Relaxed surfaces of Zr3Se6K4 (R-3m)

Miller indices refer to the conventional cell with roughly a = 3.9 Å, c = 84.1 Å. A slab's termination, or an adsorbate's site, needn't be the most stable one. Unless it was free, the lattice is the bulk crystal's, which may come from another functional.

A (0001) slab (4 K, 6 Se and 3 Zr atoms), relaxed in r2SCAN+rVV10:
13
Lattice="3.8988 0 0 -1.9494 3.3765 0 0 0 38.4819" pbc="T T F"
K 0 0 7.773
Se 1.949 1.125 9.986
Zr 0 2.251 11.57
Se 0 0 13.15
K 1.949 1.125 15.405
Se 0 2.251 17.664
Zr 0 0 19.241
Se 1.949 1.125 20.818
K 0 2.251 23.077
Se 0 0 25.332
Zr 1.949 1.125 26.912
Se 0 2.251 28.496
K 0 0 30.709
